Relaxed structures: InAs/Al0.9375Ga0.0625As0.375Sb0.625 on AlSb(001)

Each layer is strained to the substrate's lattice, and an alloy is one quasirandom cell.

Bulk Al0.9375Ga0.0625As0.375Sb0.625, strained in its (001) plane (15 Al, 6 As, 1 Ga and 10 Sb atoms), relaxed in r2SCAN+rVV10:
32
Lattice="8.7186 0 0 0 8.7186 0 0 0 11.551" pbc="T T T"
Al 0.109 4.356 0.631
Al 0.016 0.003 0.719
Al 4.234 4.36 0.775
Al 4.359 0 0.869
As 2.154 0.002 2.095
As 6.575 0 2.086
As 2.137 4.358 2.106
Sb 6.563 4.359 2.11
Al 2.163 2.171 3.406
Al 2.162 6.549 3.408
Al 6.551 2.049 3.511
Al 6.551 6.668 3.511
Sb 0.034 2.139 4.988
Sb 4.322 2.141 4.997
Sb 0.032 6.579 4.992
Sb 4.323 6.577 4.999
Al 0.007 4.356 6.441
Al 4.356 4.357 6.5
Al 0.122 0.003 6.562
Al 4.227 0.002 6.612
As 2.137 0 8.015
Sb 6.571 0.003 7.996
Sb 2.145 4.359 8.009
Sb 6.579 4.357 8.006
Al 2.065 2.063 9.429
Al 2.067 6.656 9.428
Ga 6.65 2.173 9.52
Al 6.667 6.547 9.537
As 0.036 2.148 10.902
Sb 4.337 2.147 10.872
As 0.045 6.571 10.909
Sb 4.332 6.572 10.872

A superlattice of the two layers (23 Al, 33 As, 1 Ga, 24 In and 15 Sb atoms), relaxed in r2SCAN:
96
Lattice="8.7186 0 0 0 8.7186 0 0 0 35.3189" pbc="T T T"
In 4.336 0 0.746
In 4.363 4.36 0.708
In 8.716 4.36 0.749
In 0.024 0 0.79
As 6.528 0 2.245
As 2.191 4.359 2.238
As 6.529 4.36 2.241
As 2.191 0 2.291
In 2.186 2.192 3.765
In 6.533 2.18 3.753
In 2.186 6.527 3.765
In 6.533 6.538 3.753
As 4.363 2.184 5.266
As 8.716 2.184 5.254
As 4.363 6.535 5.266
As 8.716 6.535 5.254
In 0 0 6.755
In 4.36 0 6.763
In 4.362 4.359 6.769
In 8.717 4.359 6.762
As 2.178 0 8.263
As 6.541 0 8.263
As 2.178 4.359 8.265
As 6.541 4.359 8.265
In 2.179 2.179 9.769
In 6.539 2.181 9.765
In 2.179 6.539 9.769
In 6.539 6.537 9.765
As 4.363 2.182 11.27
As 8.715 2.182 11.27
As 4.363 6.536 11.27
As 8.715 6.536 11.27
In 4.37 0 12.767
In 8.707 0 12.765
In 0 4.359 12.778
In 4.36 4.359 12.78
As 2.177 0 14.24
As 6.539 0 14.29
As 2.178 4.359 14.283
As 6.541 4.359 14.289
In 2.181 2.156 15.759
In 6.538 2.181 15.797
In 6.538 6.537 15.797
In 2.181 6.562 15.759
As 0.019 2.167 17.304
As 4.34 2.166 17.296
As 0.019 6.551 17.304
As 4.34 6.552 17.295
Al 0.089 4.359 18.543
Al 4.264 4.36 18.526
Al 0.014 0 18.592
Al 4.346 -0.001 18.578
As 6.527 0 19.878
As 2.188 4.36 19.902
As 2.19 8.718 19.888
Sb 6.526 4.359 19.957
Al 2.194 2.17 21.203
Al 2.193 6.549 21.207
Al 6.522 2.039 21.321
Al 6.522 6.679 21.321
Sb 0.036 2.135 22.761
Sb 4.319 2.138 22.83
Sb 0.034 6.583 22.766
Sb 4.321 6.581 22.833
Al 0.006 4.356 24.225
Al 4.354 4.357 24.32
Al 0.122 0.003 24.35
Al 4.222 0.002 24.435
As 2.126 0 25.818
Sb 6.575 0.002 25.799
Sb 2.135 4.359 25.81
Sb 6.586 4.358 25.808
Al 2.062 2.062 27.231
Al 2.064 6.657 27.231
Ga 6.653 2.171 27.322
Al 6.669 6.548 27.342
As 0.038 2.145 28.703
Sb 4.333 2.145 28.677
As 0.047 6.574 28.709
Sb 4.329 6.575 28.677
Al 0.115 4.356 29.975
Al 0.018 0.004 30.074
Al 4.225 4.36 30.129
Al 4.357 0.001 30.235
As 6.584 0 31.449
Sb 6.571 4.359 31.43
As 2.144 0.003 31.465
As 2.129 4.358 31.468
Al 2.15 2.171 32.783
Al 2.149 6.549 32.781
Al 6.568 6.648 32.85
Al 6.567 2.071 32.85
Sb 4.342 2.161 34.298
Sb 4.342 6.558 34.296
Sb 0.017 2.16 34.361
Sb 0.018 6.559 34.36
